Relaxed structures from a DFT study of a Mo vacancy near the interface of h-BN on monolayer MoS2

They can include metastable forms and reference structures, such as a clean host or a free molecule. Learned potentials proposed many of the starting structures, and made any amorphous part.

A periodic cell (B126Mo25N126S52, charge -4), relaxed in r2SCAN+rVV10:
329
Lattice="11.4384 0 0 0 19.8119 0 0 0 16.3476" pbc="T T T"
S 9.825 0.635 1.522
S 6.743 1.414 1.525
S 3.664 2.201 1.532
S 0.588 2.923 1.525
S 8.946 3.67 1.526
S 5.882 4.489 1.533
S 2.79 5.278 1.541
S 11.146 5.931 1.541
S 8.13 6.753 1.525
S 5.064 7.556 1.534
S 2.029 8.341 1.541
S 7.252 9.846 1.485
S 4.198 10.609 1.516
S 1.093 11.324 1.532
S 9.411 12.119 1.482
S 6.357 12.874 1.526
S 3.257 13.623 1.524
S 0.163 14.37 1.532
S 8.52 15.149 1.518
S 5.435 15.906 1.523
S 2.349 16.657 1.525
S 10.711 17.412 1.523
S 7.626 18.181 1.524
S 4.541 18.951 1.526
S 1.462 19.698 1.523
S 10.605 8.79 2.058
Mo 8.064 0.138 3.08
Mo 4.981 0.913 3.08
Mo 1.899 1.653 3.08
Mo 10.264 2.4 3.08
Mo 7.187 3.178 3.079
Mo 4.112 3.985 3.079
Mo 1.039 4.689 3.079
Mo 9.398 5.431 3.079
Mo 6.371 6.269 3.079
Mo 3.309 7.047 3.079
Mo 8.451 8.562 3.079
Mo 5.513 9.36 3.079
Mo 2.47 10.103 3.079
Mo 10.725 10.961 3.079
Mo 7.685 11.607 3.079
Mo 4.609 12.377 3.079
Mo 1.506 13.111 3.08
Mo 9.821 13.879 3.08
Mo 6.77 14.653 3.08
Mo 3.681 15.399 3.08
Mo 0.594 16.149 3.08
Mo 8.951 16.916 3.08
Mo 5.866 17.68 3.08
Mo 2.783 18.432 3.08
Mo 11.145 19.183 3.08
S 10.604 8.79 4.102
S 9.825 0.636 4.637
S 6.742 1.414 4.634
S 3.664 2.201 4.627
S 0.588 2.924 4.634
S 8.946 3.67 4.633
S 5.882 4.489 4.626
S 2.79 5.278 4.617
S 11.146 5.93 4.618
S 8.13 6.753 4.634
S 5.064 7.556 4.625
S 2.029 8.341 4.618
S 4.198 10.609 4.643
S 1.093 11.324 4.627
S 6.357 12.874 4.633
S 3.258 13.623 4.636
S 0.163 14.37 4.627
S 8.52 15.149 4.641
S 5.435 15.905 4.636
S 2.349 16.657 4.634
S 10.711 17.412 4.636
S 7.626 18.181 4.635
S 4.541 18.951 4.633
S 1.462 19.699 4.636
S 7.252 9.846 4.674
S 9.411 12.119 4.678
B 0.081 1.279 7.932
N 10.429 2.221 7.937
B 1.714 3.167 7.942
B 10.703 3.64 7.946
B 5.8 4.581 7.931
B 3.348 5.054 7.939
N 4.711 5.524 7.939
B 4.983 6.94 7.94
B 4.165 9.295 7.95
B 5.8 11.182 7.938
B 3.348 11.653 7.944
N 4.711 12.128 7.945
B 0.081 14.484 7.939
N 11.246 19.674 7.948
B 4.982 0.335 8.033
N 8.794 0.334 7.986
B 2.532 0.806 7.978
N 6.343 0.805 8.032
N 3.893 1.276 8.006
N 1.443 1.748 7.95
B 9.067 1.751 7.951
B 6.616 2.222 7.974
B 4.165 2.694 7.958
N 7.978 2.692 7.965
N 5.527 3.164 7.961
N 3.076 3.636 7.95
N 0.626 4.109 7.969
B 8.253 4.11 7.951
N 9.614 4.58 7.979
N 7.163 5.051 7.955
B 0.898 5.526 7.981
N 2.259 5.997 7.984
B 9.888 5.996 7.992
B 7.436 6.467 7.96
N 11.248 6.468 8.034
N 8.798 6.938 8.009
B 2.531 7.412 7.979
N 6.346 7.41 7.963
B 0.084 7.88 8.008
N 3.894 7.882 7.975
N 1.442 8.354 8.031
B 9.068 8.351 7.989
B 6.618 8.824 7.957
N 10.431 8.825 7.984
N 7.98 9.296 7.994
B 1.715 9.766 7.987
N 5.528 9.768 7.951
N 3.076 10.24 7.972
B 10.703 10.24 7.985
N 0.625 10.711 8
B 8.251 10.71 7.97
N 9.613 11.182 7.99
N 7.162 11.655 7.959
B 0.898 12.124 7.957
N 2.259 12.599 7.958
B 9.884 12.597 7.957
B 7.434 13.07 7.96
N 11.246 13.07 7.956
B 4.983 13.542 7.964
N 8.795 13.543 7.97
B 2.532 14.013 7.956
N 6.345 14.016 7.987
N 3.894 14.487 7.991
N 1.443 14.957 7.961
B 9.067 14.957 7.967
B 6.616 15.43 8.015
N 10.429 15.43 7.955
B 4.167 15.901 8.023
N 7.978 15.902 8.015
B 1.716 16.372 7.975
N 3.077 16.844 8.03
B 10.701 16.844 7.955
N 0.626 17.316 7.967
B 8.249 17.317 8.013
N 9.611 17.788 7.984
B 3.349 18.259 8.032
B 0.898 18.731 7.962
N 2.26 19.201 8.003
B 9.884 19.204 7.962
B 7.432 19.675 8.021
N 5.528 16.373 8.061
B 5.799 17.788 8.065
N 7.16 18.26 8.06
N 4.71 18.731 8.075
N 4.983 0.334 11.254
B 8.796 0.334 11.254
N 2.532 0.805 11.254
B 6.345 0.806 11.254
N 0.081 1.277 11.254
B 3.894 1.278 11.254
B 1.442 1.75 11.254
N 9.068 1.749 11.254
N 6.617 2.221 11.254
B 10.43 2.221 11.254
N 4.166 2.692 11.254
B 7.979 2.693 11.254
N 1.715 3.163 11.254
B 5.527 3.165 11.254
B 3.076 3.636 11.254
N 10.702 3.635 11.254
B 0.625 4.108 11.254
N 8.251 4.107 11.254
N 5.8 4.579 11.253
B 9.613 4.58 11.254
N 3.349 5.05 11.253
B 7.161 5.051 11.253
N 0.898 5.522 11.254
B 4.71 5.522 11.253
B 2.259 5.994 11.254
N 9.885 5.994 11.254
N 7.433 6.465 11.253
B 11.246 6.465 11.254
N 4.982 6.937 11.253
B 8.795 6.937 11.253
N 2.532 7.409 11.253
B 6.344 7.409 11.253
N 0.08 7.881 11.254
B 3.893 7.88 11.253
B 1.442 8.352 11.254
N 9.068 8.352 11.253
N 6.617 8.824 11.253
B 10.43 8.823 11.254
N 4.166 9.296 11.253
B 7.978 9.295 11.253
N 1.715 9.768 11.253
B 5.527 9.767 11.253
B 3.076 10.238 11.253
N 10.702 10.239 11.253
B 0.626 10.71 11.253
N 8.251 10.711 11.253
N 5.8 11.183 11.253
B 9.613 11.182 11.253
N 3.349 11.655 11.253
B 7.162 11.653 11.253
N 0.898 12.126 11.253
B 4.71 12.125 11.253
B 2.259 12.597 11.253
N 9.885 12.598 11.253
N 7.434 13.069 11.253
B 11.247 13.069 11.253
N 4.983 13.541 11.253
B 8.796 13.54 11.253
N 2.532 14.013 11.253
B 6.345 14.012 11.253
N 0.081 14.485 11.253
B 3.894 14.484 11.253
B 1.442 14.956 11.253
N 9.068 14.956 11.254
N 6.617 15.428 11.253
B 10.43 15.428 11.254
N 4.166 15.9 11.253
B 7.979 15.9 11.254
N 1.715 16.372 11.254
B 5.528 16.372 11.254
B 3.077 16.843 11.254
N 10.702 16.843 11.254
B 0.626 17.315 11.254
N 8.251 17.315 11.254
N 5.8 17.787 11.254
B 9.613 17.787 11.254
N 3.349 18.259 11.254
B 7.162 18.259 11.254
N 0.898 18.73 11.254
B 4.711 18.731 11.254
B 2.26 19.203 11.254
N 9.885 19.202 11.254
N 7.434 19.674 11.254
B 11.247 19.674 11.254
N 5.527 16.373 14.446
B 5.799 17.788 14.442
N 7.16 18.259 14.447
N 4.71 18.73 14.432
B 4.982 0.334 14.474
N 8.793 0.334 14.522
B 2.531 0.806 14.53
N 6.343 0.805 14.475
N 3.893 1.276 14.502
B 6.616 2.221 14.533
B 4.165 2.693 14.549
N 7.977 2.692 14.542
N 5.527 3.163 14.546
N 0.626 4.109 14.538
N 9.613 4.58 14.528
B 0.897 5.525 14.526
N 2.259 5.996 14.522
B 9.888 5.995 14.515
B 7.436 6.467 14.546
N 11.248 6.467 14.473
N 8.798 6.938 14.498
B 2.531 7.411 14.527
N 6.346 7.41 14.542
B 0.083 7.879 14.499
N 3.893 7.882 14.531
N 1.442 8.354 14.475
B 9.068 8.351 14.518
B 6.617 8.824 14.549
N 10.43 8.824 14.523
N 7.98 9.295 14.513
B 1.715 9.765 14.519
N 3.075 10.24 14.534
B 10.703 10.239 14.522
N 0.625 10.711 14.507
B 8.251 10.709 14.537
N 9.613 11.182 14.517
N 7.162 11.655 14.547
B 0.897 12.124 14.55
N 2.259 12.598 14.549
B 9.884 12.597 14.55
B 7.434 13.069 14.547
B 4.983 13.541 14.543
N 8.795 13.542 14.537
N 6.345 14.015 14.52
N 3.894 14.486 14.515
N 1.443 14.957 14.546
B 9.066 14.957 14.54
B 6.616 15.429 14.492
B 4.166 15.9 14.484
N 7.977 15.902 14.492
B 1.715 16.371 14.533
N 3.077 16.843 14.477
N 0.625 17.315 14.54
B 8.249 17.316 14.494
N 9.611 17.788 14.523
B 3.349 18.259 14.475
B 0.898 18.731 14.545
N 2.26 19.201 14.504
B 9.883 19.203 14.546
B 7.432 19.675 14.486
B 0.08 1.279 14.575
N 1.443 1.748 14.557
B 9.067 1.75 14.556
N 10.429 2.221 14.57
B 1.714 3.167 14.565
N 3.076 3.636 14.557
B 10.703 3.639 14.561
B 8.252 4.109 14.556
B 5.8 4.581 14.575
B 3.347 5.054 14.568
N 7.162 5.051 14.551
N 4.71 5.523 14.567
B 4.983 6.939 14.566
B 4.165 9.295 14.556
N 5.528 9.768 14.555
B 5.8 11.181 14.569
B 3.348 11.653 14.562
N 4.711 12.127 14.561
N 11.246 13.069 14.551
B 2.532 14.012 14.55
B 0.08 14.484 14.568
N 10.429 15.429 14.552
B 10.701 16.844 14.553
N 11.246 19.673 14.559

A periodic cell (B126Mo25N126S52, charge -4), relaxed in r2SCAN+rVV10:
329
Lattice="11.4384 0 0 0 19.8119 0 0 0 16.3476" pbc="T T T"
S 9.762 0.735 1.52
S 6.683 1.525 1.525
S 3.611 2.314 1.531
S 0.532 2.999 1.523
S 8.89 3.77 1.525
S 5.837 4.606 1.533
S 2.726 5.393 1.549
S 8.125 6.898 1.545
S 5.036 7.656 1.528
S 1.986 8.428 1.547
S 10.196 9.238 1.547
S 7.156 9.973 1.52
S 4.112 10.716 1.521
S 0.985 11.402 1.542
S 9.325 12.252 1.52
S 6.259 13 1.515
S 3.167 13.723 1.525
S 0.094 14.476 1.527
S 8.441 15.266 1.52
S 5.354 16.018 1.524
S 2.279 16.763 1.524
S 10.642 17.517 1.524
S 7.555 18.293 1.523
S 4.475 19.063 1.525
S 1.403 19.797 1.522
S 11.108 6.008 1.55
Mo 8 0.246 3.079
Mo 4.922 1.024 3.079
Mo 1.851 1.749 3.079
Mo 10.206 2.492 3.079
Mo 7.13 3.289 3.079
Mo 4.062 4.098 3.079
Mo 0.954 4.773 3.079
Mo 9.392 5.528 3.079
Mo 6.343 6.383 3.079
Mo 3.267 7.186 3.079
Mo 8.491 8.734 3.08
Mo 5.429 9.454 3.08
Mo 2.382 10.173 3.08
Mo 10.619 10.97 3.08
Mo 7.573 11.75 3.08
Mo 4.524 12.491 3.08
Mo 1.416 13.206 3.08
Mo 9.757 14.014 3.08
Mo 6.686 14.766 3.08
Mo 3.6 15.503 3.08
Mo 0.526 16.254 3.08
Mo 8.877 17.031 3.08
Mo 5.794 17.792 3.08
Mo 2.72 18.536 3.079
Mo 11.082 19.286 3.079
S 9.762 0.736 4.639
S 6.682 1.525 4.634
S 3.611 2.314 4.627
S 0.532 2.999 4.635
S 8.89 3.77 4.633
S 5.837 4.606 4.625
S 2.726 5.392 4.609
S 11.108 6.008 4.609
S 8.125 6.897 4.614
S 5.036 7.655 4.632
S 1.985 8.427 4.613
S 10.196 9.238 4.614
S 7.155 9.973 4.64
S 4.112 10.716 4.64
S 0.985 11.402 4.619
S 9.325 12.252 4.64
S 6.259 13 4.646
S 3.167 13.724 4.635
S 0.094 14.476 4.633
S 8.441 15.267 4.641
S 5.354 16.018 4.636
S 2.279 16.763 4.636
S 10.643 17.518 4.636
S 7.555 18.293 4.637
S 4.475 19.063 4.634
S 1.403 19.798 4.636
B 0.103 1.245 7.93
N 1.466 1.715 7.941
N 10.453 2.188 7.942
B 4.188 2.66 7.948
B 1.737 3.134 7.944
B 8.276 4.076 7.95
B 5.824 4.548 7.928
N 7.186 5.018 7.949
N 4.734 5.49 7.945
B 5.006 6.907 7.942
B 6.642 8.791 7.941
B 4.188 9.262 7.948
N 5.551 9.734 7.936
B 5.824 11.148 7.927
B 3.372 11.619 7.944
N 7.186 11.622 7.943
N 4.734 12.094 7.946
N 11.27 13.036 7.95
B 0.104 14.449 7.939
N 11.269 19.64 7.944
B 5.005 0.3 8.018
N 8.817 0.3 7.99
B 2.555 0.772 7.96
N 6.367 0.771 8.022
N 3.917 1.242 7.985
B 9.091 1.717 7.954
B 6.64 2.188 7.966
N 8.001 2.658 7.963
N 5.551 3.13 7.95
N 3.1 3.603 7.952
B 10.726 3.606 7.955
N 0.649 4.075 7.978
N 9.637 4.546 7.986
B 3.371 5.022 7.951
B 0.921 5.493 8.001
N 2.283 5.963 8.006
B 9.912 5.963 8.004
B 7.461 6.434 7.956
N 8.821 6.904 8.012
B 2.554 7.379 7.997
N 6.37 7.376 7.954
B 0.105 7.848 8.046
N 3.917 7.848 7.979
B 9.095 8.319 8.002
N 8.004 9.262 7.977
B 1.737 9.732 7.995
N 3.099 10.206 7.974
B 10.725 10.203 7.996
N 0.648 10.677 8.001
B 8.276 10.675 7.952
N 9.636 11.149 7.981
B 0.92 12.089 7.951
N 2.283 12.564 7.954
B 9.908 12.562 7.95
B 7.457 13.035 7.959
B 5.007 13.507 7.97
N 8.819 13.509 7.97
B 2.556 13.978 7.955
N 6.368 13.981 7.999
N 3.918 14.452 7.995
N 1.466 14.923 7.957
B 9.09 14.923 7.978
B 6.64 15.395 8.031
N 10.452 15.396 7.964
B 4.19 15.866 8.024
N 8.001 15.868 8.034
B 1.739 16.337 7.969
N 3.101 16.809 8.022
B 10.724 16.81 7.962
N 0.649 17.281 7.963
B 8.273 17.282 8.029
N 9.634 17.754 7.996
B 3.372 18.224 8.018
B 0.921 18.697 7.953
N 2.283 19.167 7.984
B 9.907 19.169 7.968
B 7.456 19.641 8.022
N 11.271 6.433 8.057
N 1.466 8.32 8.051
N 10.454 8.79 8.053
N 5.551 16.339 8.07
B 5.822 17.753 8.066
N 7.184 18.225 8.068
N 4.733 18.696 8.062
N 5.007 0.301 11.253
B 8.819 0.301 11.253
N 2.555 0.772 11.253
B 6.368 0.773 11.253
N 0.104 1.244 11.253
B 3.917 1.245 11.252
B 1.466 1.717 11.252
N 9.092 1.716 11.253
N 6.641 2.188 11.253
B 10.453 2.188 11.253
N 4.189 2.659 11.252
B 8.002 2.66 11.253
N 1.738 3.13 11.252
B 5.551 3.132 11.253
B 3.1 3.603 11.253
N 10.726 3.602 11.252
B 0.649 4.075 11.253
N 8.274 4.074 11.253
N 5.823 4.545 11.253
B 9.636 4.547 11.253
N 3.372 5.017 11.253
B 7.185 5.018 11.253
N 0.921 5.489 11.253
B 4.734 5.49 11.253
B 2.282 5.961 11.253
N 9.908 5.96 11.253
N 7.457 6.432 11.253
B 11.27 6.433 11.253
N 5.006 6.904 11.254
B 8.819 6.904 11.253
N 2.555 7.376 11.254
B 6.368 7.376 11.254
N 0.104 7.847 11.254
B 3.916 7.847 11.254
B 1.465 8.319 11.254
N 9.091 8.319 11.254
N 6.64 8.791 11.254
B 10.453 8.79 11.254
N 4.189 9.263 11.254
B 8.002 9.262 11.254
N 1.738 9.735 11.254
B 5.551 9.733 11.254
B 3.099 10.205 11.254
N 10.725 10.206 11.254
B 0.649 10.677 11.254
N 8.274 10.678 11.254
N 5.823 11.149 11.255
B 9.636 11.148 11.255
N 3.372 11.621 11.254
B 7.185 11.62 11.255
N 0.921 12.093 11.254
B 4.734 12.092 11.255
B 2.283 12.564 11.254
N 9.909 12.565 11.255
N 7.458 13.036 11.255
B 11.27 13.035 11.254
N 5.006 13.508 11.255
B 8.82 13.507 11.255
N 2.555 13.98 11.254
B 6.368 13.979 11.255
N 0.104 14.452 11.254
B 3.917 14.451 11.254
B 1.466 14.923 11.254
N 9.092 14.923 11.254
N 6.641 15.395 11.254
B 10.454 15.394 11.254
N 4.189 15.867 11.254
B 8.003 15.866 11.254
N 1.738 16.339 11.254
B 5.551 16.338 11.254
B 3.1 16.81 11.254
N 10.726 16.81 11.254
B 0.649 17.282 11.254
N 8.275 17.282 11.254
N 5.824 17.754 11.253
B 9.636 17.754 11.253
N 3.372 18.226 11.253
B 7.186 18.226 11.253
N 0.921 18.697 11.253
B 4.734 18.698 11.253
B 2.283 19.169 11.253
N 9.909 19.169 11.253
N 7.458 19.641 11.253
B 11.271 19.641 11.253
N 11.271 6.434 14.45
N 5.551 16.339 14.438
B 5.822 17.754 14.44
N 7.184 18.226 14.438
N 4.733 18.697 14.444
B 5.005 0.301 14.488
N 8.817 0.3 14.515
B 2.555 0.773 14.545
N 6.366 0.772 14.484
N 3.916 1.243 14.52
B 6.639 2.188 14.54
N 8.001 2.659 14.543
N 0.649 4.076 14.527
N 9.637 4.547 14.52
B 0.92 5.494 14.505
N 2.282 5.963 14.5
B 9.911 5.964 14.502
N 8.821 6.905 14.494
B 2.554 7.379 14.509
B 0.105 7.849 14.461
N 3.917 7.849 14.529
N 1.465 8.32 14.456
B 9.094 8.32 14.506
N 10.454 8.791 14.455
N 8.003 9.263 14.531
B 1.737 9.732 14.513
N 3.099 10.207 14.534
B 10.725 10.203 14.513
N 0.648 10.677 14.507
N 9.636 11.15 14.528
B 7.457 13.036 14.55
B 5.007 13.508 14.539
N 8.819 13.51 14.539
N 6.368 13.982 14.51
N 3.917 14.453 14.513
B 9.09 14.923 14.53
B 6.64 15.395 14.477
N 10.452 15.396 14.544
B 4.19 15.866 14.484
N 8.001 15.869 14.474
B 1.739 16.338 14.538
N 3.1 16.81 14.486
B 10.724 16.81 14.545
N 0.648 17.282 14.544
B 8.272 17.283 14.479
N 9.634 17.755 14.51
B 3.372 18.225 14.489
N 2.283 19.168 14.522
B 9.906 19.17 14.538
B 7.455 19.641 14.483
B 0.103 1.246 14.576
N 1.466 1.716 14.564
B 9.09 1.717 14.552
N 10.452 2.188 14.564
B 4.188 2.661 14.558
B 1.737 3.135 14.562
N 5.55 3.131 14.555
N 3.099 3.604 14.554
B 10.726 3.607 14.551
B 8.276 4.077 14.556
B 5.824 4.549 14.578
B 3.37 5.022 14.555
N 7.186 5.018 14.556
N 4.734 5.491 14.561
B 7.46 6.435 14.551
B 5.006 6.907 14.565
N 6.37 7.377 14.553
B 6.642 8.791 14.567
B 4.188 9.263 14.56
N 5.551 9.735 14.573
B 8.276 10.676 14.557
B 5.824 11.149 14.582
B 3.372 11.619 14.565
N 7.186 11.622 14.566
B 0.92 12.089 14.558
N 4.734 12.095 14.564
N 2.282 12.565 14.555
B 9.908 12.562 14.558
N 11.27 13.036 14.559
B 2.555 13.978 14.554
B 0.103 14.45 14.569
N 1.466 14.924 14.551
B 0.921 18.697 14.553
N 11.269 19.64 14.561

A periodic cell (B126Mo25N126S52, charge -4), relaxed in r2SCAN+rVV10:
329
Lattice="11.4384 0 0 0 19.8119 0 0 0 16.3476" pbc="T T T"
S 9.734 0.675 1.52
S 6.654 1.465 1.525
S 3.582 2.255 1.531
S 0.503 2.94 1.523
S 8.863 3.71 1.525
S 5.809 4.546 1.533
S 2.698 5.332 1.549
S 11.079 5.948 1.549
S 8.096 6.838 1.545
S 5.007 7.595 1.528
S 1.957 8.367 1.547
S 10.167 9.178 1.547
S 7.127 9.913 1.52
S 4.084 10.656 1.521
S 0.957 11.342 1.542
S 9.296 12.192 1.521
S 6.231 12.941 1.515
S 3.139 13.663 1.526
S 0.066 14.416 1.527
S 8.413 15.206 1.52
S 5.325 15.957 1.524
S 2.251 16.703 1.524
S 10.614 17.457 1.524
S 7.527 18.232 1.523
S 4.446 19.002 1.525
S 1.375 19.737 1.523
Mo 7.972 0.186 3.08
Mo 4.893 0.964 3.079
Mo 1.822 1.689 3.079
Mo 10.178 2.432 3.079
Mo 7.102 3.229 3.079
Mo 4.034 4.038 3.079
Mo 0.925 4.714 3.079
Mo 9.364 5.468 3.079
Mo 6.315 6.323 3.079
Mo 3.238 7.125 3.08
Mo 8.462 8.674 3.08
Mo 5.4 9.394 3.08
Mo 2.353 10.113 3.08
Mo 10.591 10.911 3.08
Mo 7.544 11.69 3.08
Mo 4.496 12.431 3.081
Mo 1.388 13.146 3.081
Mo 9.729 13.954 3.081
Mo 6.657 14.706 3.081
Mo 3.572 15.443 3.08
Mo 0.498 16.194 3.08
Mo 8.849 16.971 3.08
Mo 5.766 17.731 3.08
Mo 2.692 18.476 3.08
Mo 11.054 19.226 3.08
S 9.734 0.676 4.639
S 6.654 1.465 4.634
S 3.582 2.255 4.627
S 0.503 2.94 4.635
S 8.863 3.71 4.633
S 5.809 4.546 4.625
S 2.697 5.332 4.609
S 11.079 5.949 4.608
S 8.096 6.837 4.614
S 5.007 7.595 4.631
S 1.957 8.367 4.613
S 10.166 9.178 4.614
S 7.127 9.912 4.64
S 4.084 10.656 4.64
S 0.957 11.341 4.619
S 9.296 12.192 4.641
S 6.231 12.941 4.646
S 3.139 13.664 4.636
S 0.066 14.416 4.634
S 8.413 15.207 4.641
S 5.325 15.958 4.637
S 2.251 16.703 4.636
S 10.614 17.457 4.636
S 7.527 18.233 4.637
S 4.446 19.003 4.635
S 1.375 19.738 4.636
B 0.104 1.266 7.93
N 1.467 1.735 7.941
N 10.453 2.208 7.94
B 1.738 3.154 7.94
N 3.101 3.623 7.949
B 10.727 3.626 7.947
B 8.277 4.097 7.947
B 5.825 4.568 7.928
B 3.372 5.042 7.947
N 7.187 5.038 7.946
N 4.735 5.511 7.942
B 5.007 6.927 7.941
B 6.643 8.811 7.943
N 5.552 9.755 7.939
B 5.825 11.168 7.927
B 3.372 11.639 7.947
N 7.187 11.642 7.941
N 4.735 12.114 7.943
B 0.105 14.47 7.94
N 11.27 19.66 7.948
B 5.006 0.321 8.025
N 8.818 0.32 7.997
B 2.556 0.793 7.964
N 6.367 0.792 8.032
N 3.918 1.263 7.992
B 9.091 1.737 7.957
B 6.64 2.208 7.973
B 4.189 2.681 7.952
N 8.002 2.679 7.966
N 5.551 3.15 7.955
N 0.65 4.096 7.969
N 9.638 4.567 7.977
B 0.922 5.513 7.992
N 2.284 5.983 8
B 9.913 5.983 7.996
B 7.462 6.455 7.952
N 11.272 6.454 8.048
N 8.822 6.925 8.008
B 2.555 7.399 7.996
N 6.371 7.397 7.954
B 0.106 7.869 8.046
N 3.918 7.869 7.98
B 9.096 8.34 8.003
B 4.189 9.282 7.952
N 8.005 9.282 7.981
B 1.738 9.752 8.004
N 3.1 10.227 7.981
B 10.726 10.223 8.005
N 0.649 10.697 8.013
B 8.277 10.696 7.955
N 9.637 11.169 7.987
B 0.921 12.109 7.959
N 2.283 12.585 7.957
B 9.909 12.582 7.954
B 7.459 13.056 7.954
N 11.271 13.056 7.956
B 5.008 13.527 7.963
N 8.82 13.529 7.967
B 2.556 13.998 7.952
N 6.369 14.002 7.989
N 3.919 14.473 7.987
N 1.467 14.944 7.956
B 9.091 14.943 7.974
B 6.641 15.415 8.022
N 10.453 15.416 7.962
B 4.191 15.886 8.017
N 8.002 15.888 8.028
B 1.74 16.358 7.967
N 3.102 16.83 8.018
B 10.725 16.83 7.962
N 0.65 17.302 7.963
B 8.274 17.303 8.028
N 9.635 17.774 7.998
B 3.373 18.245 8.019
B 0.922 18.717 7.955
N 2.284 19.188 7.987
B 9.908 19.19 7.972
B 7.457 19.661 8.03
N 1.466 8.34 8.055
N 10.455 8.811 8.058
N 5.552 16.359 8.063
B 5.824 17.774 8.067
N 7.185 18.246 8.071
N 4.734 18.717 8.066
N 5.007 0.322 11.253
B 8.82 0.323 11.253
N 2.556 0.793 11.253
B 6.369 0.794 11.253
N 0.105 1.265 11.252
B 3.918 1.266 11.252
B 1.467 1.738 11.252
N 9.092 1.737 11.252
N 6.641 2.209 11.252
B 10.454 2.21 11.252
N 4.19 2.68 11.252
B 8.003 2.681 11.252
N 1.739 3.151 11.252
B 5.552 3.153 11.252
B 3.101 3.624 11.252
N 10.726 3.623 11.252
B 0.65 4.096 11.252
N 8.275 4.095 11.252
N 5.824 4.567 11.252
B 9.637 4.568 11.252
N 3.373 5.038 11.252
B 7.186 5.039 11.252
N 0.922 5.51 11.252
B 4.734 5.511 11.252
B 2.283 5.982 11.253
N 9.909 5.982 11.253
N 7.458 6.453 11.253
B 11.271 6.454 11.253
N 5.007 6.925 11.253
B 8.82 6.925 11.253
N 2.556 7.397 11.253
B 6.368 7.397 11.253
N 0.105 7.869 11.253
B 3.917 7.868 11.253
B 1.466 8.34 11.254
N 9.092 8.34 11.253
N 6.641 8.812 11.254
B 10.454 8.811 11.254
N 4.19 9.284 11.254
B 8.003 9.283 11.254
N 1.739 9.756 11.254
B 5.551 9.754 11.254
B 3.1 10.226 11.254
N 10.726 10.227 11.254
B 0.649 10.698 11.254
N 8.275 10.699 11.254
N 5.824 11.171 11.254
B 9.637 11.169 11.255
N 3.373 11.643 11.255
B 7.186 11.641 11.255
N 0.922 12.114 11.255
B 4.735 12.113 11.255
B 2.284 12.585 11.255
N 9.909 12.586 11.255
N 7.458 13.057 11.255
B 11.271 13.056 11.255
N 5.007 13.529 11.255
B 8.82 13.528 11.255
N 2.556 14.001 11.255
B 6.369 14 11.255
N 0.105 14.473 11.255
B 3.918 14.472 11.255
B 1.467 14.944 11.254
N 9.093 14.944 11.255
N 6.642 15.416 11.254
B 10.454 15.415 11.254
N 4.19 15.888 11.254
B 8.003 15.887 11.254
N 1.739 16.36 11.254
B 5.552 16.359 11.254
B 3.101 16.831 11.254
N 10.727 16.831 11.254
B 0.65 17.303 11.254
N 8.276 17.303 11.254
N 5.824 17.775 11.254
B 9.637 17.775 11.254
N 3.373 18.247 11.253
B 7.186 18.247 11.254
N 0.922 18.718 11.253
B 4.735 18.719 11.253
B 2.284 19.191 11.253
N 9.91 19.19 11.253
N 7.459 19.662 11.253
B 11.271 19.662 11.253
N 10.455 8.811 14.45
N 5.552 16.36 14.445
B 5.824 17.774 14.441
N 7.185 18.246 14.436
N 4.734 18.717 14.441
B 5.006 0.321 14.48
N 8.818 0.321 14.509
B 2.556 0.793 14.541
N 6.368 0.792 14.474
N 3.918 1.263 14.513
B 9.091 1.738 14.549
B 6.64 2.209 14.532
N 8.002 2.679 14.539
N 5.551 3.151 14.549
N 0.65 4.096 14.536
N 9.638 4.567 14.527
B 0.921 5.514 14.513
N 2.284 5.984 14.506
B 9.912 5.984 14.509
N 11.272 6.454 14.457
N 8.822 6.925 14.498
B 2.555 7.4 14.511
B 0.106 7.869 14.461
N 3.918 7.869 14.527
N 1.466 8.341 14.453
B 9.096 8.34 14.505
N 8.005 9.283 14.527
B 1.738 9.753 14.505
N 3.1 10.227 14.528
B 10.726 10.223 14.503
N 0.649 10.698 14.496
N 9.637 11.17 14.522
B 5.008 13.528 14.547
N 8.82 13.53 14.543
N 6.369 14.002 14.521
N 3.919 14.473 14.522
B 9.091 14.944 14.535
B 6.641 15.416 14.487
N 10.453 15.416 14.547
B 4.191 15.887 14.491
N 8.002 15.889 14.48
B 1.74 16.358 14.542
N 3.102 16.831 14.49
B 10.725 16.831 14.547
N 0.65 17.302 14.545
B 8.274 17.303 14.48
N 9.635 17.775 14.509
B 3.374 18.246 14.488
N 2.284 19.188 14.519
B 9.908 19.19 14.535
B 7.457 19.662 14.476
B 0.104 1.266 14.575
N 1.467 1.736 14.565
N 10.453 2.208 14.565
B 4.189 2.681 14.553
B 1.738 3.155 14.566
N 3.101 3.624 14.556
B 10.727 3.627 14.558
B 8.277 4.097 14.558
B 5.824 4.569 14.577
B 3.372 5.042 14.559
N 7.187 5.039 14.559
N 4.735 5.511 14.563
B 7.462 6.455 14.554
B 5.007 6.928 14.566
N 6.371 7.397 14.553
B 6.643 8.812 14.564
B 4.189 9.283 14.556
N 5.552 9.755 14.569
B 8.277 10.696 14.554
B 5.825 11.169 14.582
B 3.372 11.639 14.562
N 7.187 11.642 14.568
B 0.921 12.11 14.55
N 4.735 12.115 14.567
N 2.283 12.585 14.552
B 9.909 12.582 14.555
B 7.459 13.056 14.556
N 11.271 13.056 14.554
B 2.556 13.998 14.557
B 0.105 14.47 14.57
N 1.467 14.944 14.554
B 0.922 18.718 14.552
N 11.27 19.661 14.558
